Relaxed structures from a DFT study of As on Si's site next to Ge on Si's site in SiO2 (P3221)

They can include metastable forms, forms that only their symmetry keeps from distorting, and reference structures, such as a clean host or a free molecule. Many lattices were held, and may come from another functional. Learned potentials proposed many of the starting structures, and made any amorphous part.

A supercell with the defect (1 As, 1 Ge, 96 O and 46 Si atoms, charge +1), relaxed in r2SCAN:
144
Lattice="-12.2981 4.2602 0 -2.4596 -12.7805 0 7.3788 4.2602 10.8321" pbc="T T T"
Si -6.075 -10.532 0.006
Si -3.601 -6.247 0.004
Si -11.007 -1.979 0.001
Si -8.536 2.252 0.004
O -11.973 -5.989 0.527
O -4.599 -10.31 0.63
O -2.138 -6.019 0.646
O -4.593 -1.758 0.627
O -9.532 -1.717 0.605
O -11.992 2.475 0.603
O -7.077 2.499 0.646
O -7.06 -5.983 0.658
O -7.06 -2.485 1.129
O -2.121 -10.999 1.195
O -9.459 -6.786 1.223
O -4.602 -6.76 1.167
O -11.972 -2.507 1.19
O -2.146 -2.516 1.156
O -9.537 1.76 1.178
O -4.611 1.76 1.183
Si -8.524 -2.254 1.746
Si -3.611 -10.782 1.818
As -11.021 -6.567 1.792
Si -6.053 -6.52 1.82
Si -1.144 -6.52 1.82
Si -3.603 -2.265 1.802
Si -11.017 1.965 1.783
Si -6.079 1.988 1.813
O -9.056 -3.704 2.28
O -11.556 -8.055 2.355
O -6.61 -7.904 2.43
O -1.661 -7.92 2.436
O 0.764 -3.67 2.438
O -6.623 0.606 2.444
O -4.139 -3.641 2.451
O -1.645 0.608 2.46
O -3.552 -9.654 2.971
O -5.998 -5.413 2.991
O -1.092 -5.416 3.001
O -8.468 -1.204 2.975
O 1.304 -1.17 2.96
O -3.535 -1.141 2.963
O -6.025 3.12 2.973
O -11.095 -5.488 3.083
Si -7.543 -8.513 3.605
Si -2.608 -8.51 3.608
Si -5.069 -4.253 3.623
Si -0.184 -4.236 3.623
Si -7.551 -0.027 3.608
Si -2.615 0.011 3.613
Si -10.061 4.201 3.629
Ge -9.986 -4.191 3.652
O -8.487 -7.34 4.214
O -3.528 -7.348 4.238
O -1.124 -3.07 4.222
O -11.072 -2.994 4.234
O -8.508 1.109 4.244
O -3.554 1.176 4.217
O 1.396 1.175 4.202
O -6.023 -3.114 4.252
O -9.077 3.615 4.749
O -1.674 -9.131 4.775
O -4.143 -4.861 4.801
O 0.745 -4.782 4.836
O -6.612 -0.617 4.782
O -1.702 -0.585 4.809
O -4.157 3.667 4.785
O -8.987 -4.83 4.9
Si -8.505 -6.285 5.444
Si -3.594 -6.245 5.419
Si -6.081 -1.999 5.421
Si -1.171 -1.981 5.419
Si -8.547 2.229 5.408
Si -3.621 2.272 5.405
Si 1.311 2.267 5.411
Si 1.274 -6.172 5.455
O -9.522 -1.765 6.015
O -7.082 2.487 6.023
O 2.78 2.482 6.041
O -7.034 -6.091 6.057
O -2.13 -5.993 6.051
O -4.617 -1.764 6.055
O 0.299 -1.757 6.05
O -2.159 2.494 6.05
O -4.568 -6.785 6.594
O 0.324 -6.694 6.649
O -7.075 -2.501 6.596
O -2.154 -2.5 6.594
O 2.754 -2.503 6.587
O 0.303 1.734 6.553
O -4.619 1.753 6.566
O -7.064 5.98 6.584
Si -6.033 -6.576 7.229
Si -1.164 -6.497 7.244
Si -8.546 -2.265 7.211
Si -3.62 -2.265 7.223
Si 1.289 -2.267 7.224
Si -6.082 1.993 7.197
Si -1.152 1.989 7.21
Si 3.771 1.973 7.22
O -1.687 -7.895 7.845
O -6.615 0.609 7.834
O 3.236 0.584 7.838
O 3.216 -7.9 7.855
O 0.759 -3.652 7.862
O -4.144 -3.646 7.872
O -1.675 0.61 7.871
O -4.107 4.826 7.869
O -5.99 -5.45 8.39
O -1.134 -5.393 8.427
O 3.795 -5.396 8.371
O 1.358 -1.16 8.403
O -3.563 -1.147 8.394
O -6.027 3.108 8.365
O -1.072 3.104 8.377
O 3.829 3.094 8.38
Si 2.288 -8.526 9.023
Si -5.073 -4.291 9.022
Si -0.159 -4.268 9.041
Si -7.561 0.012 8.996
Si -2.638 0.014 9.02
Si 2.307 -0.008 9.022
Si -5.096 4.253 9.015
Si -0.152 4.263 9.017
O 1.382 1.159 9.639
O -6.033 5.419 9.619
O 1.346 -7.386 9.669
O -6.039 -3.159 9.666
O -1.083 -3.104 9.691
O 3.83 -3.101 9.664
O -3.568 1.161 9.665
O -1.098 5.402 9.665
O -4.139 -4.869 10.211
O 0.782 -4.88 10.202
O -6.616 -0.627 10.155
O -1.732 -0.608 10.223
O 3.242 -0.606 10.198
O -4.196 3.654 10.217
O 0.803 3.666 10.176
O 5.692 3.652 10.191
Si -6.139 -2.016 10.782
Si -1.106 -1.957 10.808
Si 1.332 2.279 10.804
Si 6.212 2.255 10.807
